Relaxed structures from a DFT study of these cases:
- an O vacancy with added 2 H near the interface of HfO2 on Si(001)
- an O vacancy near the interface of HfO2 on Si(001)

They can include metastable forms and reference structures, such as a clean host or a free molecule. Learned potentials proposed many of the starting structures, and made any amorphous part.

A periodic cell (H6Hf39O89Si104, charge +2), relaxed in HSE06:
238
Lattice="10.8885 0 0 0 10.8885 0 -0.3885 -0.5417 31.6355" pbc="T T T"
O 1.316 9.351 0.174
O 1.192 4.143 0.273
Si 7.622 8.36 0.405
Si 0.15 10.48 0.435
Si 5.334 10.67 0.441
Si 2.396 3.065 0.57
Si 5.814 4.958 0.746
Si 10.868 5.176 0.667
Si 2.365 8.216 0.72
Si 7.422 3.167 0.764
Si 1.223 1.313 1.706
Si 9.305 9.473 1.708
Si 6.509 1.315 1.846
Si 9.294 4.018 1.932
Si 3.958 4.102 1.949
Si 6.676 6.784 1.914
Si 3.904 9.49 1.909
Si 1.117 6.739 1.992
Si 7.993 -0.026 3.122
Si 2.538 0.018 3.2
Si 10.713 2.603 3.164
Si 5.269 8.118 3.249
Si 10.605 8.147 3.217
Si 5.2 2.646 3.291
Si 2.571 5.442 3.291
Si 8.041 5.464 3.303
Si 9.335 1.302 4.549
Si 1.177 4.017 4.548
Si 1.138 9.52 4.53
Si 6.651 9.514 4.544
Si 3.861 1.317 4.65
Si 6.614 4.056 4.575
Si 3.895 6.804 4.639
Si 9.364 6.801 4.672
Si 5.279 -0.039 5.935
Si 10.682 -0.036 5.929
Si 7.99 2.689 5.912
Si 10.745 5.402 5.944
Si 2.502 8.172 5.93
Si 2.512 2.701 5.97
Si 5.256 5.412 5.956
Si 7.973 8.17 5.96
Si 1.144 1.334 7.294
Si 6.63 1.338 7.299
Si 3.89 4.064 7.327
Si 9.351 4.052 7.274
Si 1.19 6.782 7.319
Si 6.614 6.796 7.294
Si 3.893 9.505 7.282
Si 9.338 9.511 7.326
Si 2.533 -0.016 8.621
Si 7.995 5.433 8.614
Si 5.239 8.14 8.647
Si 7.981 -0.014 8.684
Si 5.268 2.698 8.668
Si 10.696 2.705 8.652
Si 2.546 5.434 8.699
Si 10.7 8.141 8.671
Si 3.869 1.333 10.001
Si 9.354 1.361 10.029
Si 1.16 4.056 10.032
Si 6.648 4.097 9.99
Si 9.333 6.766 10.014
Si 1.199 9.517 10
Si 6.585 9.502 10.015
Si 3.923 6.795 10.054
Si 7.93 8.1 11.349
Si -0.139 0.005 11.358
Si 5.21 -0.022 11.367
Si 2.528 2.69 11.381
Si 8.018 2.771 11.357
Si 5.296 5.417 11.392
Si 10.696 5.425 11.394
Si 2.553 8.177 11.38
Si 6.566 1.44 12.606
Si 9.337 9.491 12.588
Si 3.912 4.044 12.715
Si 1.212 6.786 12.708
Si 1.193 1.352 12.8
Si 9.358 4.09 12.812
Si 6.621 6.759 12.814
Si 3.875 9.523 12.801
Si 7.962 0.049 13.786
Si 10.674 8.148 13.967
Si 5.26 2.711 14.107
Si 2.6 5.425 14.067
Si 5.209 8.114 14.144
Si 2.551 0.022 14.211
Si -0.106 2.772 14.177
Si 7.985 5.404 14.225
Si 9.234 1.346 15.235
Si 6.67 9.623 15.174
Si 1.12 9.443 15.399
Si 9.482 6.766 15.459
Si 3.965 1.382 15.6
Si 1.341 4.117 15.569
Si 6.531 4.067 15.585
Si 3.876 6.728 15.579
Si 8.132 8.375 16.427
Si 10.342 -0.232 16.496
Si 1.982 7.655 16.641
Si 7.689 2.348 16.69
Si 5.566 0.056 16.768
Si 0.365 5.883 16.791
Si 3.137 3.211 16.911
Si 4.959 5.158 17.052
O 9.197 9.548 17.188
O 6.642 1.2 17.346
O 7.042 7.71 17.397
H 8.398 2.892 17.883
O 10.621 0.518 17.957
H 2.214 8.113 18.029
O 5.053 9.976 18.042
O 2.631 2.567 18.419
O 0.122 5.443 18.361
O 5.545 5.838 18.469
H 6.344 2.666 18.936
Hf 5.935 8.032 18.997
Hf 9.259 10.284 19.217
H 1.948 4.89 19.345
Hf 1.021 1.525 19.355
O 5.911 3.295 19.524
O 7.667 9.12 19.463
O 1.738 10.474 19.478
O 3.853 7.968 19.595
Hf 3.686 10.062 19.711
O 10.546 2.912 19.768
O 8.57 6.227 19.778
O 8.111 0.929 19.872
O 2.721 4.863 19.923
Hf 10.082 4.926 20.047
O 4.551 1.075 20.088
Hf 3.93 3.129 20.233
O 10.121 8.81 20.227
Hf 6.814 5.086 20.397
O 8.438 3.821 20.612
O 10.536 0.459 20.716
O 6.521 7.144 20.699
O 5.391 9.57 20.752
Hf 6.409 0.465 20.909
O 2.07 2.208 20.969
O 4.812 4.944 21.071
Hf 3.314 6.675 21.116
Hf 8.431 7.877 21.13
Hf 9.194 2.059 21.332
O 0.57 5.199 21.483
O 1.524 7.689 21.541
Hf 0.806 9.632 21.464
O 2.871 10.158 21.625
O 7.567 9.896 21.926
O 7.275 1.875 22.12
O 3.97 2.88 22.281
O 9.241 6.266 22.276
O 6.913 5.003 22.444
O 4.431 7.561 22.39
Hf 1.659 3.716 22.498
O -0.256 2.793 22.608
O 5.27 0.366 22.741
O 10.128 8.675 22.734
Hf 3.256 0.808 22.834
O 2.993 5.387 22.869
Hf 5.693 8.984 22.88
Hf 0.218 6.732 22.97
Hf 5.051 4.535 23.225
O 7.479 7.909 23.194
O 0.982 -0.337 23.309
O 9.161 0.719 23.398
O 1.989 2.13 23.72
Hf 8.624 9.694 23.77
Hf 7.897 5.968 24.005
Hf 0.123 1.389 24.141
Hf 6.814 1.438 24.099
O 0.871 4.986 24.074
O 6.04 3.206 24.287
O 1.641 7.685 24.322
O 3.312 -0.307 24.509
O 5.8 5.96 24.527
O 6.73 10.283 24.479
O 9.947 6.618 24.782
O 4.979 8.552 24.801
Hf 2.639 5.969 24.969
O 3.695 4.21 25.064
O 8.563 4.396 25.224
Hf 1.654 9.525 25.313
O 0.243 2.813 25.545
O 5.132 1.325 25.596
O 8.953 9.602 25.712
O 0.738 0.363 25.817
O 8.008 1.482 25.775
Hf 10.527 4.764 25.793
O 7.7 7.064 25.792
Hf 4.794 10.251 25.96
Hf 5.732 7.21 26.147
Hf 4.376 2.968 26.45
O 1.441 5.657 26.54
O 3.694 6.802 26.475
Hf 9.459 7.738 26.588
O 0.391 8.648 26.726
O 3.065 9.477 26.804
Hf 7.826 3.247 26.89
O 5.962 4.129 26.892
O 6.24 9.147 27.064
Hf 8.046 -0.175 27.346
Hf 0.504 1.797 27.395
O 2.523 2.676 27.366
O 9.81 3.37 27.368
O 9.913 5.957 27.498
O 9.844 0.474 27.889
O 4.53 0.273 27.962
O 7.134 1.645 28.042
Hf 2.402 6.664 28.147
O 6.163 6.684 28.128
O 8.951 8.874 28.206
O 1.453 0.196 28.564
O 7.845 4.277 28.745
O 3.714 5.236 28.657
O 4.765 2.895 28.767
Hf -0.052 9.704 28.756
Hf 5.875 4.833 28.912
Hf 3.137 9.911 28.862
Hf 10.132 4.611 29.048
O 1.645 8.45 29.011
O 0.554 2.962 29.104
Hf 2.522 3.601 29.197
O 1.242 5.356 29.171
O 4.326 8.333 29.177
Hf 6.324 8.432 29.229
O 6.949 10.384 29.194
Hf 5.677 1.12 29.315
O 7.472 7.337 30.508
O 10.216 10.25 30.542
O 4.412 -0.117 30.616
O 2.782 2.414 30.771
O 5.366 4.823 30.808
H 7.213 2.288 30.904
O 9.797 5.111 30.915
H 2.632 7.003 31.197
O 6.047 8.973 31.56

A periodic cell (H6Hf39O89Si104, charge +1, net moment 1 μB), relaxed in HSE06:
238
Lattice="10.8885 0 0 0 10.8885 0 -0.3885 -0.5417 31.6355" pbc="T T T"
O 1.26 9.282 0.18
O 1.151 4.081 0.292
Si 7.594 8.334 0.386
Si 0.129 10.447 0.418
Si 5.317 10.663 0.429
Si 2.382 3.03 0.541
Si 5.79 4.925 0.74
Si 10.849 5.14 0.669
Si 2.338 8.169 0.7
Si 7.397 3.131 0.757
Si 1.212 1.266 1.683
Si 9.282 9.431 1.685
Si 6.492 1.278 1.844
Si 9.267 3.974 1.918
Si 3.936 4.053 1.937
Si 6.656 6.746 1.9
Si 3.882 9.449 1.875
Si 1.107 6.689 1.989
Si 10.682 2.542 3.133
Si 7.964 10.804 3.105
Si 2.508 -0.044 3.175
Si 5.231 8.064 3.221
Si 10.573 8.092 3.191
Si 5.167 2.591 3.277
Si 2.544 5.377 3.282
Si 8.007 5.41 3.287
Si 9.308 1.238 4.524
Si 1.139 3.946 4.521
Si 6.615 9.449 4.517
Si 1.107 9.456 4.504
Si 3.828 1.247 4.622
Si 6.581 3.994 4.554
Si 3.868 6.74 4.619
Si 9.334 6.739 4.645
Si 2.466 2.617 5.934
Si 7.95 2.614 5.883
Si 5.217 5.335 5.932
Si 10.703 5.325 5.911
Si 2.461 8.095 5.902
Si 7.929 8.093 5.929
Si 5.238 10.771 5.905
Si 10.644 10.777 5.902
Si 9.309 3.973 7.241
Si 1.105 1.25 7.266
Si 6.587 1.254 7.263
Si 3.84 3.972 7.284
Si 1.147 6.696 7.283
Si 6.577 6.71 7.265
Si 3.853 9.421 7.25
Si 9.297 9.427 7.29
Si 2.486 -0.112 8.589
Si 7.929 -0.11 8.643
Si 5.207 2.598 8.623
Si 10.644 2.615 8.614
Si 7.95 5.34 8.586
Si 5.189 8.041 8.609
Si 10.649 8.045 8.631
Si 2.492 5.329 8.653
Si 6.581 3.994 9.935
Si 3.824 1.224 9.97
Si 9.297 1.265 9.979
Si 1.106 3.956 9.995
Si 3.867 6.68 9.999
Si 9.29 6.67 9.985
Si 1.15 9.411 9.957
Si 6.542 9.391 9.972
Si 5.159 -0.159 11.324
Si 10.685 -0.104 11.298
Si 2.464 2.575 11.335
Si 7.929 2.653 11.293
Si 5.234 5.308 11.341
Si 2.489 8.04 11.324
Si 7.881 7.997 11.32
Si 10.644 5.32 11.364
Si 6.517 1.291 12.561
Si 9.289 9.393 12.553
Si 1.123 1.224 12.739
Si 3.85 3.93 12.657
Si 9.257 3.977 12.728
Si 1.164 6.671 12.693
Si 3.826 9.354 12.736
Si 6.556 6.643 12.764
Si 7.917 -0.073 13.78
Si 10.614 8.051 13.935
Si 5.162 2.544 14.016
Si 2.56 5.289 14.044
Si 2.469 -0.176 14.102
Si 10.645 2.632 14.062
Si 5.164 7.975 14.128
Si 7.907 5.291 14.168
Si 9.186 1.222 15.241
Si 6.62 9.497 15.164
Si 1.146 3.996 15.412
Si 9.377 6.695 15.406
Si 1.073 9.314 15.392
Si 3.87 1.157 15.453
Si 6.479 3.846 15.461
Si 3.849 6.575 15.59
Si 8.111 8.334 16.481
Si 10.339 10.575 16.528
Si 2.703 2.772 16.635
Si 1.943 7.508 16.621
Si 5.497 -0.033 16.701
Si 7.637 2.231 16.696
Si 0.273 5.788 16.671
Si 5.109 5.024 16.984
O 9.19 9.479 17.21
O 6.58 1.081 17.271
O 7.029 7.689 17.507
H 8.319 2.83 17.869
H 4.186 4.273 17.907
H 6.79 6.223 17.887
O 10.642 0.455 17.962
H 2.154 7.914 18.031
O 4.963 9.952 17.974
O 2.452 2.45 18.238
O -0.038 5.378 18.198
O 6.151 5.543 18.253
Hf 6 8.308 19.177
Hf 9.321 10.326 19.312
Hf 1.061 1.499 19.423
O 7.785 9.126 19.486
O 1.694 10.383 19.517
O 3.946 7.985 19.598
Hf 3.663 10.112 19.727
O 10.61 2.881 19.776
O 8.145 0.959 19.918
O 8.648 6.194 19.893
O 4.372 1.131 19.978
Hf 10.175 4.897 19.99
O 6.027 3.054 20.104
Hf 3.986 3.229 20.288
O 10.152 8.819 20.327
O 2.529 4.631 20.514
Hf 6.916 4.982 20.517
O 5.532 9.82 20.612
O 8.58 3.823 20.711
O 6.573 7.161 20.671
O 10.559 0.454 20.759
Hf 6.308 0.97 20.822
O 2.134 2.052 21.045
O 4.872 5.137 21
Hf 3.38 6.697 21.163
Hf 8.436 7.909 21.195
Hf 9.271 2.048 21.421
Hf 0.884 9.65 21.501
O 0.399 5.35 21.565
O 1.562 7.722 21.596
O 2.971 10.135 21.637
O 7.614 9.985 21.948
O 7.373 1.987 22.243
O 4.063 2.972 22.288
Hf 1.711 3.891 22.322
O 4.501 7.742 22.321
O 9.183 6.425 22.447
O 6.94 5.002 22.533
O -0.162 2.891 22.568
O 5.268 0.539 22.669
Hf 3.219 0.917 22.78
Hf 5.736 9.199 22.838
O 10.225 8.812 22.863
O 3.094 5.53 22.951
Hf 0.207 6.835 23.026
O 7.458 8.026 23.244
O 1.136 -0.159 23.262
Hf 5.052 4.62 23.269
O 9.318 0.808 23.392
O 2.083 2.326 23.694
Hf 8.656 9.826 23.745
Hf 0.258 1.553 24.115
Hf 6.785 1.555 24.148
O 0.918 5.114 24.083
Hf 7.899 6.075 24.063
O 5.967 3.304 24.435
O 1.671 7.801 24.358
O 3.355 -0.205 24.504
O 5.8 6.056 24.544
O 6.709 10.421 24.469
O 5.018 8.647 24.786
O 9.98 6.71 24.861
Hf 2.651 6.075 24.992
O 3.71 4.338 25.108
O 8.593 4.481 25.259
Hf 1.693 9.64 25.299
O 5.153 1.386 25.644
O 0.301 2.929 25.565
O 8.89 9.671 25.728
O 0.774 0.471 25.803
O 8.022 1.576 25.778
Hf -0.318 4.869 25.807
O 7.707 7.123 25.856
Hf 4.808 10.325 25.949
Hf 5.732 7.309 26.14
Hf 4.43 3.073 26.422
O 3.712 6.908 26.51
O 1.464 5.75 26.586
Hf 9.468 7.829 26.6
O 0.38 8.792 26.733
O 3.074 9.56 26.803
Hf 7.866 3.328 26.904
O 6.006 4.216 26.935
O 6.245 9.22 27.087
Hf 8.062 -0.11 27.357
Hf 0.536 1.882 27.384
O 2.568 2.747 27.359
O 9.845 3.451 27.386
O 9.945 6.051 27.538
O 9.866 0.558 27.88
O 4.548 0.325 27.982
O 7.154 1.711 28.057
O 6.166 6.754 28.132
Hf 2.447 6.736 28.18
O 8.96 8.962 28.229
O 1.476 0.274 28.569
O 3.756 5.299 28.667
Hf -0.03 9.78 28.721
O 4.792 2.96 28.783
O 7.88 4.343 28.775
Hf 5.918 4.907 28.925
Hf 3.145 9.983 28.852
O 1.654 8.522 29.017
O 0.602 3.033 29.101
Hf 10.183 4.685 29.051
O 6.958 -0.448 29.222
Hf 2.578 3.653 29.183
O 1.29 5.416 29.215
O 4.315 8.377 29.179
Hf 6.314 8.491 29.215
Hf 5.695 1.181 29.312
O 7.437 7.326 30.489
O 10.227 10.27 30.539
O 4.411 -0.089 30.629
O 2.784 2.428 30.756
O 5.343 4.822 30.82
H 7.215 2.257 30.906
O 9.798 5.123 30.934
H 2.601 6.958 31.177
O 6.033 8.965 31.566

A periodic cell (H6Hf39O89Si104, charge +1, net moment 1 μB), relaxed in HSE06:
238
Lattice="10.8885 0 0 0 10.8885 0 -0.3885 -0.5417 31.6355" pbc="T T T"
O 1.294 9.296 0.185
O 1.177 4.09 0.289
Si 7.614 8.339 0.379
Si 0.149 10.447 0.421
Si 5.335 10.667 0.436
Si 2.403 3.031 0.534
Si 5.813 4.925 0.739
Si 10.871 5.142 0.672
Si 2.367 8.175 0.697
Si 7.427 3.135 0.75
Si 1.237 1.27 1.679
Si 9.306 9.429 1.685
Si 6.523 1.282 1.84
Si 9.296 3.973 1.919
Si 3.962 4.05 1.932
Si 6.686 6.748 1.894
Si 3.91 9.45 1.88
Si 1.137 6.692 1.984
Si 10.717 2.547 3.132
Si 7.997 10.811 3.101
Si 2.538 -0.037 3.171
Si 5.267 8.069 3.217
Si 10.606 8.096 3.188
Si 5.2 2.594 3.272
Si 2.579 5.382 3.276
Si 8.042 5.416 3.28
Si 9.345 1.242 4.52
Si 1.178 3.952 4.516
Si 6.619 3.998 4.541
Si 1.142 9.462 4.497
Si 6.652 9.454 4.512
Si 3.863 1.251 4.618
Si 3.908 6.745 4.612
Si 9.371 6.742 4.64
Si 2.507 2.626 5.931
Si 7.99 2.624 5.872
Si 5.265 5.343 5.919
Si 10.745 5.333 5.906
Si 2.503 8.104 5.89
Si 7.97 8.1 5.921
Si 5.277 10.778 5.899
Si 10.685 10.785 5.895
Si 9.353 3.979 7.232
Si 3.895 9.427 7.242
Si 1.147 1.256 7.261
Si 6.631 1.264 7.251
Si 3.892 3.985 7.269
Si 1.194 6.706 7.272
Si 6.627 6.712 7.257
Si 9.341 9.433 7.278
Si 2.532 -0.104 8.585
Si 7.976 -0.1 8.625
Si 5.26 2.617 8.607
Si 10.687 2.624 8.605
Si 2.548 5.342 8.636
Si 8.013 5.355 8.583
Si 5.233 8.04 8.592
Si 10.702 8.06 8.619
Si 3.873 1.248 9.948
Si 6.639 4.009 9.921
Si 6.594 9.389 9.938
Si 9.344 1.267 9.97
Si 1.167 3.966 9.969
Si 3.91 6.695 9.996
Si 9.369 6.681 9.984
Si 1.194 9.421 9.957
Si 5.209 -0.152 11.271
Si 10.737 -0.088 11.3
Si 2.506 2.587 11.321
Si 7.986 2.665 11.279
Si 5.288 5.32 11.322
Si 7.949 8.018 11.292
Si 2.53 8.054 11.332
Si -0.136 5.339 11.359
Si 6.566 1.277 12.51
Si 3.901 3.938 12.63
Si 9.348 9.402 12.553
Si 1.173 1.244 12.746
Si 9.365 3.978 12.682
Si 6.621 6.669 12.719
Si 3.855 9.416 12.702
Si 1.257 6.675 12.75
Si 7.991 -0.026 13.76
Si 5.172 2.492 13.948
Si 5.228 8.051 14.035
Si 10.66 8.056 13.955
Si 2.503 -0.148 14.131
Si -0.157 2.669 14.089
Si 2.714 5.3 14.106
Si 7.997 5.283 14.071
Si 6.638 9.573 15.107
Si 6.596 3.759 15.23
Si 9.244 1.25 15.251
Si 9.398 6.679 15.402
Si 1.105 9.321 15.426
Si 3.907 1.194 15.493
Si 1.256 4.039 15.456
Si 4.061 6.67 15.586
Si 8.069 8.338 16.39
Si 2.053 7.512 16.618
Si 10.301 10.536 16.563
Si 5.512 -0.037 16.726
Si 7.639 2.249 16.668
H 7.078 5.308 16.73
Si 0.321 5.82 16.696
Si 2.38 2.444 16.79
H 1.281 1.409 16.903
Si 5.954 6.182 17.132
O 9.119 9.429 17.179
O 6.606 1.088 17.258
O 6.796 7.665 17.305
H 8.268 2.919 17.832
O 10.482 0.388 18.026
H 2.246 7.924 18.027
O 4.969 9.944 17.985
O -0.056 5.436 18.214
O 2.62 2.674 18.42
O 5.672 6.002 18.718
Hf 5.93 8.169 19.303
Hf 9.196 10.308 19.339
Hf 1.022 1.526 19.379
O 7.74 8.975 19.38
O 1.689 10.455 19.436
O 10.549 2.905 19.732
O 3.858 8.027 19.677
Hf 3.635 10.12 19.719
O 8.044 0.956 19.921
O 8.525 6.209 19.886
O 4.316 1.145 20.003
Hf 10.078 4.92 19.98
O 5.94 3.113 20.077
Hf 3.9 3.257 20.274
O 10.129 8.829 20.299
O 2.487 4.685 20.545
Hf 6.823 5.034 20.569
O 5.506 9.818 20.633
O 10.514 0.475 20.74
O 8.494 3.829 20.686
Hf 6.214 1.021 20.823
O 2.048 2.081 21.029
O 6.528 7.27 20.953
O 4.813 5.153 21.143
Hf 3.293 6.702 21.209
Hf 8.451 7.931 21.256
Hf 9.211 2.063 21.4
Hf 0.816 9.66 21.493
O 0.321 5.337 21.552
O 1.487 7.723 21.608
O 2.874 10.168 21.611
O 7.697 9.882 21.88
O 7.312 1.999 22.237
O 3.999 2.947 22.286
Hf 1.639 3.885 22.32
O 4.368 7.783 22.389
O 9.13 6.388 22.455
O -0.233 2.889 22.563
O 6.901 4.953 22.581
O 5.226 0.516 22.664
Hf 3.18 0.912 22.776
O 10.166 8.774 22.827
Hf 5.748 9.128 22.792
O 3.011 5.524 22.981
Hf 0.156 6.816 23.036
O 1.044 -0.195 23.284
Hf 4.98 4.603 23.287
O 9.244 0.824 23.391
O 7.468 8.027 23.351
O 2.016 2.309 23.679
Hf 8.632 9.823 23.768
Hf 0.196 1.545 24.114
O 0.854 5.098 24.09
Hf 7.849 6.054 24.085
Hf 6.769 1.545 24.154
O 1.609 7.792 24.373
O 6.716 10.415 24.392
O 3.292 -0.194 24.513
O 5.879 3.269 24.463
O 5.745 6.056 24.548
O 5.011 8.661 24.785
O 9.93 6.704 24.874
Hf 2.6 6.073 25.005
O 3.657 4.333 25.119
O 8.556 4.457 25.271
Hf 1.639 9.636 25.302
O 0.258 2.918 25.567
O 5.157 1.345 25.665
O 8.858 9.654 25.746
O 0.714 0.462 25.805
O 7.994 1.562 25.794
Hf 10.528 4.857 25.815
O 7.665 7.066 25.911
Hf 4.749 10.306 25.95
Hf 5.694 7.311 26.141
Hf 4.425 3.059 26.396
O 3.671 6.911 26.513
O 1.423 5.734 26.598
Hf 9.42 7.811 26.619
O 0.339 8.78 26.749
O 3.029 9.556 26.812
Hf 7.841 3.318 26.927
O 5.984 4.213 26.933
O 6.217 9.228 27.085
O 2.547 2.733 27.346
Hf 8.028 -0.111 27.371
Hf 0.51 1.874 27.386
O 9.821 3.441 27.401
O 9.917 6.04 27.554
O 9.835 0.551 27.893
O 4.509 0.321 27.996
O 7.125 1.712 28.073
O 6.122 6.757 28.141
Hf 2.405 6.726 28.184
O 8.918 8.954 28.246
O 1.446 0.266 28.571
O 3.726 5.302 28.676
Hf -0.06 9.772 28.717
O 4.764 2.962 28.775
O 7.851 4.342 28.785
Hf 5.887 4.908 28.92
Hf 3.116 9.975 28.864
O 1.631 8.511 29.023
O 0.586 3.022 29.105
Hf 10.165 4.675 29.062
O 6.929 -0.441 29.228
Hf 2.563 3.64 29.168
O 1.264 5.406 29.223
O 4.308 8.396 29.204
Hf 6.306 8.493 29.217
Hf 5.655 1.181 29.317
O 7.446 7.332 30.483
O 10.224 10.257 30.548
O 4.406 -0.08 30.652
O 2.792 2.419 30.745
O 5.342 4.822 30.822
H 7.245 2.263 30.903
O 9.796 5.12 30.948
H 2.628 6.966 31.172
O 6.05 8.97 31.572

A periodic cell (H6Hf39O89Si104), relaxed in HSE06:
238
Lattice="10.8885 0 0 0 10.8885 0 -0.3885 -0.5417 31.6355" pbc="T T T"
O 1.331 9.348 0.185
O 1.183 4.134 0.306
Si 7.636 8.389 0.4
Si 0.164 10.48 0.408
Si 5.368 10.716 0.445
Si 2.404 3.07 0.558
Si 5.832 4.968 0.739
Si 10.869 5.184 0.662
Si 2.391 8.22 0.711
Si 7.443 3.178 0.769
Si 1.234 1.312 1.689
Si 9.327 9.48 1.703
Si 6.534 1.335 1.867
Si 9.303 4.029 1.94
Si 3.974 4.103 1.938
Si 6.692 6.796 1.904
Si 3.929 9.505 1.89
Si 1.136 6.743 1.981
Si 8.015 -0.022 3.121
Si 2.548 0.015 3.183
Si 10.724 2.6 3.151
Si 5.278 8.123 3.234
Si 10.622 8.149 3.207
Si 5.212 2.656 3.294
Si 2.585 5.439 3.28
Si 8.046 5.472 3.301
Si 9.353 1.303 4.547
Si 1.187 4.011 4.532
Si 1.153 9.52 4.522
Si 6.663 9.512 4.53
Si 3.867 1.312 4.634
Si 6.624 4.063 4.575
Si 3.908 6.804 4.627
Si 9.377 6.803 4.66
Si 5.286 -0.047 5.917
Si 10.695 -0.041 5.923
Si 7.998 2.686 5.904
Si 10.753 5.394 5.925
Si 2.512 8.165 5.919
Si 7.98 8.165 5.946
Si 2.515 2.689 5.953
Si 5.264 5.414 5.951
Si 1.154 1.326 7.29
Si 6.633 1.327 7.282
Si 3.892 4.049 7.302
Si 9.361 4.048 7.263
Si 1.196 6.769 7.3
Si 6.627 6.793 7.288
Si 3.904 9.496 7.269
Si 9.345 9.501 7.309
Si 2.543 -0.03 8.613
Si 5.263 2.682 8.643
Si 10.699 2.696 8.643
Si 8.007 5.424 8.606
Si 5.245 8.131 8.638
Si 10.702 8.124 8.649
Si 7.981 -0.03 8.663
Si 2.548 5.41 8.673
Si 3.877 1.319 9.994
Si 9.346 1.346 10.004
Si 1.169 4.04 10.023
Si 6.642 4.078 9.956
Si 3.924 6.764 10.022
Si 9.348 6.755 10.011
Si 1.2 9.493 9.975
Si 6.593 9.491 10.008
Si 10.745 -0.014 11.32
Si 7.988 2.743 11.323
Si 2.545 8.129 11.341
Si 7.936 8.087 11.342
Si 5.218 -0.035 11.364
Si 2.528 2.667 11.377
Si 5.296 5.391 11.363
Si 10.714 5.408 11.39
Si 6.562 1.43 12.626
Si 9.343 9.49 12.57
Si 3.924 4.023 12.702
Si 1.234 6.758 12.723
Si 3.868 9.467 12.741
Si 1.177 1.315 12.774
Si 9.336 4.057 12.751
Si 6.616 6.728 12.785
Si 7.981 0.047 13.792
Si 10.678 8.145 13.942
Si 2.53 -0.071 14.141
Si -0.166 2.73 14.117
Si 5.243 2.703 14.132
Si 2.651 5.397 14.086
Si 5.21 8.091 14.105
Si 7.989 5.369 14.177
Si 6.672 9.593 15.127
Si 9.234 1.32 15.285
Si 9.456 6.766 15.391
Si 1.103 9.413 15.414
Si 3.949 1.251 15.509
Si 1.267 4.088 15.462
Si 6.584 4.039 15.582
Si 3.932 6.73 15.602
Si 8.101 8.349 16.413
Si 1.983 7.605 16.621
Si 10.314 10.602 16.562
Si 5.543 -0.023 16.731
H 1.256 1.419 16.725
Si 7.664 2.298 16.75
Si 0.326 5.86 16.694
Si 2.368 2.44 16.764
Si 5.199 5.285 17.081
O 9.159 9.484 17.185
O 6.608 1.123 17.28
O 6.958 7.679 17.309
H 4.151 4.258 17.441
H 8.358 2.83 17.946
O 10.541 0.393 18.047
H 2.182 8.024 18.026
O 4.999 9.911 17.962
O -0.03 5.418 18.203
O 2.562 2.536 18.416
O 5.775 5.795 18.543
Hf 5.989 7.992 19.045
Hf 9.225 10.228 19.314
Hf 1.036 1.426 19.41
O 7.732 8.954 19.413
O 1.708 10.344 19.495
O 3.917 7.892 19.581
Hf 3.694 9.996 19.713
O 10.594 2.841 19.751
O 8.084 0.889 19.894
O 8.589 6.145 19.865
O 4.334 1.051 19.992
O 5.956 3.018 20.027
Hf 10.122 4.858 19.956
Hf 3.926 3.161 20.237
O 10.124 8.757 20.315
O 2.493 4.586 20.517
Hf 6.834 4.954 20.459
O 8.516 3.767 20.636
O 5.507 9.725 20.627
O 10.525 0.402 20.753
Hf 6.249 0.892 20.794
O 6.53 7.12 20.76
O 2.078 1.985 21.055
O 4.824 5.061 21.068
Hf 3.341 6.622 21.148
Hf 8.391 7.847 21.18
Hf 9.224 2.008 21.367
O 0.341 5.282 21.543
Hf 0.856 9.596 21.472
O 1.523 7.656 21.578
O 2.934 10.074 21.624
O 7.64 9.888 21.891
O 7.326 1.935 22.194
O 4.036 2.882 22.262
Hf 1.659 3.824 22.296
O 4.424 7.682 22.334
O 9.148 6.361 22.434
O 6.912 4.933 22.507
O -0.221 2.829 22.552
O 5.247 0.467 22.656
Hf 3.194 0.866 22.741
Hf 5.715 9.109 22.761
O 3.047 5.452 22.945
O 10.203 8.747 22.855
Hf 0.17 6.777 23.002
Hf 5.021 4.538 23.231
O 1.087 -0.235 23.26
O 7.431 7.966 23.255
O 9.247 0.762 23.39
O 2.038 2.259 23.674
Hf 8.63 9.76 23.722
Hf 7.85 6.01 24.028
Hf 0.214 1.487 24.087
Hf 6.78 1.492 24.104
O 0.876 5.053 24.064
O 5.966 3.243 24.418
O 1.643 7.738 24.352
O 6.693 10.36 24.428
O 3.315 -0.252 24.492
O 5.749 5.995 24.522
O 9.948 6.656 24.848
O 4.991 8.591 24.764
Hf 2.625 6.006 24.956
O 3.675 4.258 25.093
O 8.562 4.422 25.23
Hf 1.669 9.588 25.266
O 0.261 2.865 25.544
O 5.142 1.329 25.609
O 8.873 9.613 25.711
O 0.74 0.41 25.79
O 7.999 1.517 25.768
Hf 10.531 4.809 25.776
O 7.67 7.043 25.852
Hf 4.795 10.27 25.9
Hf 5.696 7.255 26.109
Hf 4.404 3.005 26.395
O 3.676 6.837 26.496
O 1.428 5.668 26.555
Hf 9.43 7.774 26.575
O 0.359 8.725 26.733
O 3.066 9.498 26.785
Hf 7.824 3.285 26.867
O 5.962 4.175 26.914
O 6.239 9.189 27.057
Hf 8.036 -0.138 27.32
O 2.537 2.695 27.345
Hf 0.506 1.829 27.361
O 9.802 3.391 27.366
O 9.917 5.994 27.519
O 9.846 0.498 27.866
O 4.522 0.307 27.952
O 7.13 1.692 28.034
Hf 2.359 6.661 28.127
O 6.131 6.725 28.126
O 8.925 8.905 28.217
O 1.455 0.219 28.552
O 7.846 4.319 28.749
O 3.7 5.277 28.683
Hf -0.05 9.726 28.695
O 4.756 2.939 28.782
Hf 3.139 9.929 28.803
Hf 5.874 4.877 28.897
Hf 10.121 4.627 29.029
O 1.661 8.46 28.993
O 0.559 2.978 29.088
O 6.957 -0.455 29.191
Hf 2.533 3.613 29.164
O 1.232 5.36 29.191
Hf 6.369 8.476 29.185
Hf 5.663 1.154 29.283
O 4.391 8.445 29.253
O 7.485 7.369 30.512
O 10.233 10.241 30.525
O 4.457 -0.023 30.664
O 2.776 2.437 30.763
O 5.379 4.842 30.814
H 7.269 2.295 30.927
O 9.792 5.111 30.921
H 2.654 7.001 31.193
O 6.093 9.026 31.609
